Relaxed surfaces of Zr3Ti5N8 (R-3m)

Miller indices refer to the conventional cell with roughly a = 6.2 Å, c = 15.1 Å. A slab's termination, or an adsorbate's site, needn't be the most stable one. Unless it was free, the lattice is the bulk crystal's, which may come from another functional.

A (01-12) slab with N added as an adsorbate (17 N, 10 Ti and 6 Zr atoms), relaxed in RPBE with the first 16 atoms held:
33
Lattice="6.2402 0 0 0 6.2493 0 0 0 21.7202" pbc="T T F"
N 4.672 1.532 6.224
N 4.672 4.718 6.224
N 1.617 1.528 6.282
Zr 0.03 3.125 6.342
N 1.617 4.721 6.282
Ti 3.126 0 6.441
Ti 0.071 0 6.461
Ti 3.117 3.125 6.46
N 0.091 0 8.506
N 3.074 0 8.458
Ti 1.583 1.562 8.506
Zr 4.703 1.562 8.506
N 3.075 3.125 8.506
Ti 1.583 4.687 8.506
Zr 4.703 4.687 8.506
N 0.091 3.125 8.555
Ti 0.108 0 10.673
Zr 3.062 0 10.718
Ti 0.114 3.124 10.703
Ti 3.023 3.124 10.691
N 1.538 1.591 10.76
N 4.738 1.57 10.753
N 1.538 4.659 10.76
N 4.738 4.679 10.753
Ti 4.733 1.573 12.691
N 3.315 3.124 12.698
N 6.1 3.125 12.739
Ti 4.734 4.675 12.691
N 3.233 0 13.013
N 6.204 0 12.954
Zr 1.596 1.673 13.303
Zr 1.596 4.577 13.303
N 1.602 3.125 14.669

A (01-12) slab with N added as an adsorbate (17 N, 10 Ti and 6 Zr atoms), relaxed in RPBE with the first 16 atoms held:
33
Lattice="6.2402 0 0 0 6.2493 0 0 0 21.7202" pbc="T T F"
N 3.2 0 6.2
N 6.19 0 6.273
N 3.202 3.125 6.273
N 6.186 3.125 6.257
Zr 1.566 1.568 6.378
Zr 1.566 4.681 6.378
Ti 4.704 1.579 6.464
Ti 4.704 4.67 6.464
Ti 0.018 0 8.506
Zr 3.138 0 8.506
N 4.733 1.596 8.458
Ti 0.018 3.125 8.506
Ti 3.138 3.125 8.506
N 4.733 4.653 8.458
N 1.544 1.596 8.555
N 1.544 4.653 8.555
N 0.083 0 10.722
Ti 1.59 1.636 10.697
Zr 4.708 1.613 10.712
N 3.084 3.125 10.734
Ti 1.59 4.613 10.697
Zr 4.708 4.636 10.712
N 3.101 0 10.772
N 0.092 3.125 10.804
Ti 0.079 0 12.714
Ti 3.137 0 12.743
N 1.59 1.402 12.743
N 1.59 4.847 12.743
N 4.725 1.507 13.005
N 4.725 4.742 13.005
Zr 0.125 3.125 13.249
Ti 2.965 3.125 13.265
N 1.775 3.125 14.58

A (01-12) slab with N added as an adsorbate (17 N, 10 Ti and 6 Zr atoms), relaxed in RPBE with the first 16 atoms held:
33
Lattice="6.2402 0 0 0 6.2493 0 0 0 21.7202" pbc="T T F"
N 4.672 1.532 6.224
N 4.672 4.718 6.224
N 1.617 1.528 6.282
Zr 0.03 3.125 6.342
N 1.617 4.721 6.282
Ti 3.126 0 6.441
Ti 0.071 0 6.461
Ti 3.117 3.125 6.46
N 0.091 0 8.506
N 3.074 0 8.458
Ti 1.583 1.562 8.506
Zr 4.703 1.562 8.506
N 3.075 3.125 8.506
Ti 1.583 4.687 8.506
Zr 4.703 4.687 8.506
N 0.091 3.125 8.555
Ti 0.047 0 10.657
Zr 3.096 0 10.696
N 1.539 1.603 10.74
Ti 0.034 3.125 10.677
Ti 3.078 3.125 10.655
N 1.539 4.647 10.74
N 4.727 1.604 10.757
N 4.727 4.646 10.757
Ti 4.763 1.629 12.71
Ti 4.763 4.621 12.71
N 6.14 0 12.824
N 3.211 3.125 12.902
N 3.284 0 12.978
Zr 1.563 1.544 12.979
N 6.203 3.125 12.989
Zr 1.562 4.706 12.979
N 2.499 0 14.186

A (01-12) slab (16 N, 10 Ti and 6 Zr atoms), relaxed in RPBE with the first 16 atoms held:
32
Lattice="6.2402 0 0 0 6.2493 0 0 0 21.7202" pbc="T T F"
N 4.672 1.532 6.224
N 4.672 4.718 6.224
N 1.617 1.528 6.282
Zr 0.03 3.125 6.342
N 1.617 4.721 6.282
Ti 3.126 0 6.441
Ti 0.071 0 6.461
Ti 3.117 3.125 6.46
N 0.091 0 8.506
N 3.074 0 8.458
Ti 1.583 1.562 8.506
Zr 4.703 1.562 8.506
N 3.075 3.125 8.506
Ti 1.583 4.687 8.506
Zr 4.703 4.687 8.506
N 0.091 3.125 8.555
Ti 0.016 0 10.691
Zr 3.131 0 10.696
N 1.537 1.599 10.719
Ti 0.016 3.124 10.713
Ti 3.128 3.124 10.689
N 1.536 4.65 10.719
N 4.73 1.6 10.763
N 4.731 4.649 10.763
Ti 4.698 1.579 12.755
Ti 4.699 4.669 12.755
Zr 1.559 1.568 12.866
N 3.194 3.124 12.949
Zr 1.56 4.682 12.865
N 3.193 0 13.016
N 6.183 0 12.95
N 6.18 3.125 12.975
